Relaxed point defects in ThLiCu4 (F-43m)

Each is one defect in a periodic cell, named by the atoms that it adds and removes. Nearby atoms may have rearranged, and its site needn't be the most stable one. Unless it was free, the lattice is the bulk crystal's, which may come from another functional.

One Li vacancy (Cu32Li7Th8), relaxed in r2SCAN:
47
Lattice="7.2017 0 -7.2017 -7.2017 -7.2017 0 0 7.2017 -7.2017" pbc="T T T"
Th 0.06 0.06 -14.343
Th 3.54 3.54 -14.343
Li 5.401 5.401 -12.627
Cu 0.859 -0.912 -11.662
Cu -0.912 0.859 -11.662
Cu 4.513 2.742 -11.662
Cu 2.742 4.513 -11.662
Th 3.54 0.06 -10.863
Th 0.06 3.54 -10.863
Cu -0.887 -0.887 -9.915
Cu 0.859 0.859 -9.891
Cu 2.742 2.742 -9.891
Cu 4.488 4.488 -9.915
Li 1.825 -1.8 -9.002
Li -1.8 1.825 -9.002
Li 5.401 1.776 -9.002
Li 1.776 5.401 -9.002
Cu 0.859 -4.46 -8.113
Cu -0.887 -2.714 -8.089
Cu -2.714 -0.887 -8.089
Cu 4.491 -0.89 -8.092
Cu -4.46 0.859 -8.113
Cu 2.728 0.873 -8.09
Cu 0.873 2.728 -8.09
Cu -0.89 4.491 -8.092
Th 0.005 0.005 -7.196
Th 3.595 3.595 -7.196
Cu -0.912 -4.46 -6.343
Cu 0.859 -2.689 -6.343
Cu -4.46 -0.912 -6.343
Cu 2.728 -0.889 -6.329
Cu -2.689 0.859 -6.343
Cu 4.489 0.873 -6.329
Cu -0.889 2.728 -6.329
Cu 0.873 4.489 -6.329
Li -1.8 -1.8 -5.377
Li 1.8 1.8 -5.401
Cu -2.712 -4.474 -4.474
Cu -4.474 -2.712 -4.474
Cu 0.873 -0.889 -4.474
Cu -0.889 0.873 -4.474
Th 3.595 0.005 -3.606
Th 0.005 3.595 -3.606
Cu -4.474 -4.474 -2.712
Cu -2.71 -2.71 -2.71
Cu -0.89 -0.89 -2.71
Cu 0.873 0.873 -2.712

One Th vacancy (Cu32Li8Th7), relaxed in r2SCAN:
47
Lattice="7.2017 0 -7.2017 -7.2017 -7.2017 0 0 7.2017 -7.2017" pbc="T T T"
Th 3.601 3.601 -14.356
Li 1.449 1.449 -12.954
Li 5.753 5.753 -12.954
Cu 0.898 -0.898 -11.687
Cu -0.898 0.898 -11.687
Cu 4.48 2.722 -11.682
Cu 2.722 4.48 -11.682
Th 3.601 0.047 -10.802
Th 0.047 3.601 -10.802
Th 7.155 3.601 -10.802
Th 3.601 7.155 -10.802
Cu -0.879 -0.879 -9.932
Cu 0.879 0.879 -9.932
Cu 2.722 2.722 -9.923
Cu 4.48 4.48 -9.923
Li 1.806 -1.806 -9.008
Li -1.806 1.806 -9.008
Li 5.753 1.449 -8.651
Li 1.449 5.753 -8.651
Cu 0.898 -4.485 -8.1
Cu -0.879 -2.73 -8.08
Cu -2.73 -0.879 -8.08
Cu 4.485 -0.898 -8.1
Cu -4.485 0.898 -8.1
Cu 2.73 0.879 -8.08
Cu 0.879 2.73 -8.08
Cu -0.898 4.485 -8.1
Th 0 0 -7.202
Th 3.601 3.601 -7.249
Cu -0.898 -4.485 -6.304
Cu 0.879 -2.73 -6.323
Cu -4.485 -0.898 -6.304
Cu 2.73 -0.879 -6.323
Cu -2.73 0.879 -6.323
Cu 4.485 0.898 -6.304
Cu -0.879 2.73 -6.323
Cu 0.898 4.485 -6.304
Li -1.806 -1.806 -5.396
Li 1.806 1.806 -5.396
Cu -2.721 -4.481 -4.481
Cu -4.481 -2.721 -4.481
Cu 0.879 -0.879 -4.471
Cu -0.879 0.879 -4.471
Cu -4.481 -4.481 -2.721
Cu -2.721 -2.721 -2.721
Cu -0.898 -0.898 -2.717
Cu 0.898 0.898 -2.717

One Cu vacancy (Cu31Li8Th8), relaxed in r2SCAN:
47
Lattice="7.2017 0 -7.2017 -7.2017 -7.2017 0 0 7.2017 -7.2017" pbc="T T T"
Th 0.008 0.008 -14.395
Li 5.406 5.406 -12.703
Li 1.801 1.801 -12.603
Cu 0.865 -0.887 -11.671
Cu -0.887 0.865 -11.671
Cu 4.464 2.732 -11.671
Cu 2.732 4.464 -11.671
Th 7.107 3.637 -10.766
Th 3.637 7.107 -10.766
Cu 0.906 0.906 -9.918
Cu 2.732 2.732 -9.94
Cu -0.828 -0.828 -9.85
Li 1.796 -1.804 -9.006
Li 5.406 1.701 -8.997
Li -1.804 1.796 -9.006
Li 1.701 5.406 -8.997
Cu 0.865 -4.47 -8.089
Cu 4.485 -0.882 -8.084
Cu -4.47 0.865 -8.089
Cu 2.748 0.903 -8.082
Cu 0.903 2.748 -8.082
Cu -0.882 4.485 -8.084
Cu -0.828 -2.648 -8.029
Cu -2.648 -0.828 -8.029
Th 3.637 3.637 -7.296
Th 0.037 0.037 -7.164
Cu -0.887 -4.47 -6.336
Cu 0.906 -2.716 -6.296
Cu -4.47 -0.887 -6.336
Cu 2.748 -0.881 -6.299
Cu -2.716 0.906 -6.296
Cu 4.482 0.892 -6.31
Cu -0.881 2.748 -6.299
Cu 0.892 4.482 -6.31
Li -1.804 -1.804 -5.405
Li 1.844 1.844 -5.358
Cu -2.743 -4.505 -4.505
Cu -4.505 -2.743 -4.505
Cu 0.903 -0.881 -4.453
Cu -0.881 0.903 -4.453
Th -0.012 -3.602 -3.602
Th -3.602 -0.012 -3.602
Cu -4.505 -4.505 -2.743
Cu -2.737 -2.737 -2.737
Cu -0.882 -0.882 -2.716
Cu 0.892 0.892 -2.72
Th -3.602 -3.602 -0.012
